Relaxed structures from a DFT study of the aqueous equilibrium [Zn(H2O)6]²⁺ + C3H6NO3⁻ ⇌ [Zn(C3H6NO3)(H2O)4]⁺ + 2 H2O; ligand, in any protonation state: L-serinate

They can include metastable forms and fragments. Learned potentials proposed many of the starting structures.

A dissolved species (3 C, 14 H, 1 N, 7 O and 1 Zn atoms, charge +1, singlet), relaxed in B3LYP-D4 in a continuum of water:
26
pbc="F F F"
Zn -0.22 -0.169 -1.027
N -0.965 0.345 0.888
C 0 1.224 1.584
C 0.775 0.49 2.674
O 1.655 -0.477 2.093
C 0.981 1.891 0.586
O 1.041 1.418 -0.597
O 1.666 2.843 1.003
H -1.84 0.85 0.73
H -1.206 -0.462 1.468
H -0.533 2.042 2.092
H 1.356 1.226 3.251
H 0.061 -0.004 3.354
O 1.179 -1.634 -0.287
O -1.598 1.193 -2.052
O -1.696 -1.696 -1.42
O 0.65 -0.511 -2.954
H 2.101 -0.97 2.798
H 1.39 -1.34 0.635
H 0.787 -2.517 -0.202
H -2.184 0.762 -2.695
H -1.157 1.903 -2.546
H -1.383 -2.398 -2.015
H -2.017 -2.158 -0.629
H 0.022 -0.502 -3.695
H 1.135 -1.348 -3.037

A dissolved species (3 C, 12 H, 1 N, 6 O and 1 Zn atoms, charge +1, singlet), relaxed in B3LYP-D4 in a continuum of water:
23
pbc="F F F"
Zn 0.858 -0.166 0.928
N -0.77 -1.006 -0.063
C -0.712 -0.627 -1.493
C -1.597 0.575 -1.815
O -1.058 1.772 -1.241
C 0.75 -0.356 -1.926
O 1.61 -0.172 -1
O 0.997 -0.313 -3.143
H -1.671 -0.754 0.35
H -0.695 -2.022 0.028
H -1.085 -1.453 -2.117
H -1.654 0.682 -2.908
H -2.613 0.389 -1.427
O 0.192 -0.577 2.905
O 2.767 -0.502 1.637
O 0.433 1.85 0.983
H -1.631 2.52 -1.465
H -0.764 -0.727 2.992
H 0.613 -1.336 3.343
H 3.389 -0.875 0.991
H 2.871 -1.027 2.448
H -0.19 1.972 0.218
H -0.04 2.152 1.775

A dissolved species (3 C, 16 H, 1 N, 8 O and 1 Zn atoms, charge +1, singlet), relaxed in B3LYP-D4 in a continuum of water:
29
pbc="F F F"
Zn 0.357 0.211 1.137
N 1.004 -0.238 -0.837
C 0.157 -0.159 -2.046
C -1.105 -1.014 -1.89
O -0.74 -2.292 -1.352
C -0.261 1.289 -2.39
O -0.218 2.168 -1.472
O -0.657 1.488 -3.558
H 1.364 -1.195 -0.773
H 1.836 0.338 -0.989
H 0.727 -0.541 -2.908
H -1.578 -1.136 -2.875
H -1.824 -0.525 -1.214
O -1.501 1.236 0.781
O 2.24 -0.547 1.924
O -0.514 -1.735 1.317
O -0.033 0.634 3.197
O 1.264 2.16 0.822
H -0.975 0.708 3.419
H 2.381 -1.493 1.753
H -0.675 -2.094 0.408
H 0.846 2.364 -0.052
H -1.33 1.668 -0.088
H 3.028 -0.105 1.566
H -1.37 -1.758 1.772
H -1.439 -2.932 -1.554
H -2.275 0.665 0.651
H 0.959 2.851 1.43
H 0.331 -0.017 3.819

A dissolved species (3 C, 14 H, 1 N, 7 O and 1 Zn atoms, charge +1, singlet), relaxed in B3LYP-D4 in a continuum of water:
26
pbc="F F F"
Zn -0.205 -0.336 -1.02
N -0.935 0.276 0.875
C 0.001 1.244 1.487
C 0.82 0.627 2.617
O 1.735 -0.34 2.092
C 0.939 1.875 0.426
O 0.99 1.329 -0.726
O 1.6 2.874 0.764
H -1.838 0.725 0.71
H -1.121 -0.505 1.508
H -0.56 2.075 1.939
H 1.376 1.428 3.129
H 0.137 0.154 3.342
O 1.24 -1.701 -0.178
O -1.796 0.807 -2.031
O -1.486 -2.014 -1.416
O 0.706 -0.662 -2.937
H 2.21 -0.764 2.824
H 1.467 -1.325 0.71
H 0.892 -2.59 -0.007
H -1.894 0.595 -2.973
H -1.621 1.761 -2.005
H -2.432 -1.807 -1.341
H -1.346 -2.782 -0.837
H 0.993 0.158 -3.372
H 0.125 -1.101 -3.58

A dissolved species with 12 outer waters (3 C, 38 H, 1 N, 19 O and 1 Zn atoms, charge +1, singlet), relaxed in B3LYP-D4 in a continuum of water:
62
pbc="F F F"
Zn -0.365 -0.309 0.265
N -0.817 0.292 2.267
C 0.081 1.369 2.726
C 1.087 0.902 3.782
O 2.01 -0.055 3.264
C 0.811 2.042 1.546
O 0.758 1.475 0.405
O 1.418 3.108 1.778
H -1.782 0.635 2.264
H -0.789 -0.507 2.903
H -0.506 2.168 3.205
H 1.634 1.783 4.152
H 0.53 0.466 4.626
O 1.184 -1.543 1.179
O -2.031 0.784 -0.625
O -1.597 -2.038 0.232
O 0.443 -0.792 -1.66
H 2.054 -0.819 3.894
H 1.66 -0.993 1.85
H 1.831 -1.959 0.574
H -2.632 0.151 -1.084
H -1.801 1.476 -1.299
H -2.299 -1.963 -0.451
H -1.099 -2.872 0.03
H 0.977 -0.12 -2.155
H -0.231 -1.101 -2.316
O 0.056 -3.218 3.074
H 0.402 -2.705 2.307
H 0.113 -4.146 2.803
O 1.852 -2.215 4.88
H 2.652 -2.761 4.911
H 1.225 -2.702 4.288
O 2.411 4.858 -0.072
H 2.065 4.237 0.619
H 1.982 5.707 0.114
O 1.79 0.956 -3.253
H 1.738 1.821 -2.772
H 2.724 0.81 -3.462
O 1.137 3.051 -1.726
H 1.596 3.843 -1.364
H 1.035 2.466 -0.928
O -3.327 -1.318 -1.785
H -4.242 -1.476 -2.062
H -2.756 -1.413 -2.588
O -0.138 -4.283 -0.267
H -0.486 -4.828 -0.989
H 0.713 -3.92 -0.607
O -0.667 1.003 -4.623
H 0.273 0.964 -4.342
H -1.059 1.629 -3.972
O 2.1 -2.868 -1.037
H 1.593 -2.127 -1.449
H 2.849 -3.056 -1.622
O -3.33 1.931 1.534
H -2.95 1.551 0.708
H -4.237 1.594 1.569
O -1.412 2.653 -2.498
H -1.986 3.433 -2.526
H -0.51 2.979 -2.243
O -1.372 -1.391 -3.623
H -1.188 -2.103 -4.255
H -1.177 -0.535 -4.096
